Relaxed surfaces of MnBi (P63/mmc)

Miller indices refer to the conventional cell with roughly a = 4.3 Å, c = 6.0 Å. A slab's termination, or an adsorbate's site, needn't be the most stable one. Unless it was free, the lattice is the bulk crystal's, which may come from another functional.

A (11-22) slab (12 Bi and 12 Mn atoms, net moment 47 μB), relaxed in r2SCAN:
24
Lattice="7.4353 0 0 0 7.4555 0 0 0 24.9893" pbc="T T F"
Bi 1.524 4.919 8
Bi 4.951 6.231 8.033
Mn 2.567 0.012 9.03
Mn 6.175 3.946 9.065
Bi 0.099 1.54 9.704
Bi 3.724 2.648 9.778
Mn 0.025 6.323 9.761
Mn 5.018 0.064 10.553
Mn 1.319 3.917 10.725
Bi 2.568 6.345 11.71
Bi 6.171 5.02 11.858
Mn 0.027 0.093 12.458
Mn 3.65 3.82 12.531
Bi 4.942 1.292 13.132
Bi 1.109 2.617 13.279
Mn 2.358 0.189 14.264
Mn 6.095 3.792 14.436
Mn 3.652 2.596 15.229
Bi 7.389 6.376 15.212
Bi 3.578 5.267 15.286
Mn 4.937 0.218 15.924
Mn 1.11 3.74 15.959
Bi 2.154 1.191 16.99
Bi 6.162 2.503 16.956

A (11-22) slab (12 Bi and 12 Mn atoms, net moment 48.6 μB), relaxed in r2SCAN with the first 8 atoms held:
24
Lattice="7.4353 0 0 0 7.4555 0 0 0 24.1118" pbc="T T F"
Bi 6.179 4.97 10.74
Bi 2.462 6.213 10.74
Mn 7.415 0 11.617
Mn 3.697 3.728 11.617
Bi 4.933 1.243 12.495
Bi 1.216 2.485 12.495
Mn 2.451 0 13.372
Mn 6.169 3.728 13.372
Bi 1.081 5.071 7.352
Bi 4.798 6.112 7.352
Mn 6.119 3.78 8.193
Mn 2.402 7.403 8.193
Bi 7.357 1.2 8.864
Bi 3.64 2.528 8.864
Mn 4.924 0.024 9.85
Mn 1.206 3.703 9.85
Bi 3.755 5.096 14.281
Bi 0.037 6.088 14.281
Mn 5.071 0.18 15.086
Mn 1.353 3.548 15.086
Bi 2.667 1.121 16.232
Bi 6.385 2.607 16.232
Mn 0.167 0.159 16.588
Mn 3.885 3.569 16.588

A (21-30) slab (16 Bi and 16 Mn atoms, net moment 62.6 μB), relaxed in r2SCAN:
32
Lattice="6.0626 0 0 0 11.3884 0 0 0 25.7316" pbc="T T F"
Bi 1.618 8.508 7.618
Bi 4.64 6.535 7.991
Bi 1.611 1.912 8.812
Mn 0.055 4.277 8.936
Mn 3.166 4.277 8.938
Mn 1.609 10.607 9.294
Bi 4.642 10.603 9.341
Mn 0.036 8.127 9.962
Mn 3.188 8.127 9.967
Bi 1.61 5.867 10.651
Bi 4.643 3.193 11.083
Mn 0.137 0.817 11.281
Mn 3.087 0.815 11.282
Bi 1.611 9.715 12.028
Bi 4.645 7.403 12.419
Mn 0.096 4.88 12.866
Mn 3.127 4.882 12.865
Bi 1.614 2.359 13.312
Bi 4.642 0.046 13.704
Mn 0.055 8.946 14.45
Mn 3.168 8.945 14.451
Bi 1.612 6.569 14.648
Bi 4.642 3.895 15.08
Mn 0.157 1.635 15.765
Mn 3.067 1.635 15.77
Bi 1.611 10.547 16.39
Mn 4.641 10.543 16.438
Mn 0.135 5.484 16.793
Mn 3.087 5.484 16.795
Bi 4.643 7.85 16.92
Bi 1.609 3.227 17.74
Bi 4.649 1.253 18.113

A (11-20) slab (10 Bi and 10 Mn atoms, net moment 39.3 μB), relaxed in r2SCAN:
20
Lattice="6.0626 0 0 0 7.4555 0 0 0 25.221" pbc="T T F"
Bi 4.397 3.203 7.234
Bi 1.366 1.186 9.1
Mn 4.397 1.193 9.093
Bi 4.397 5.941 9.184
Mn 2.834 3.636 9.56
Mn 5.96 3.636 9.561
Mn 2.896 7.405 11.364
Mn 5.898 7.404 11.363
Bi 1.366 4.959 11.611
Bi 4.397 2.45 11.728
Bi 1.366 1.277 13.493
Bi 4.397 6.224 13.61
Mn 2.867 3.779 13.858
Mn 5.927 3.779 13.857
Mn 2.929 0.092 15.66
Mn 5.865 0.092 15.661
Bi 1.366 5.242 16.037
Mn 1.366 2.535 16.129
Bi 4.397 2.541 16.121
Bi 1.366 0.525 17.987
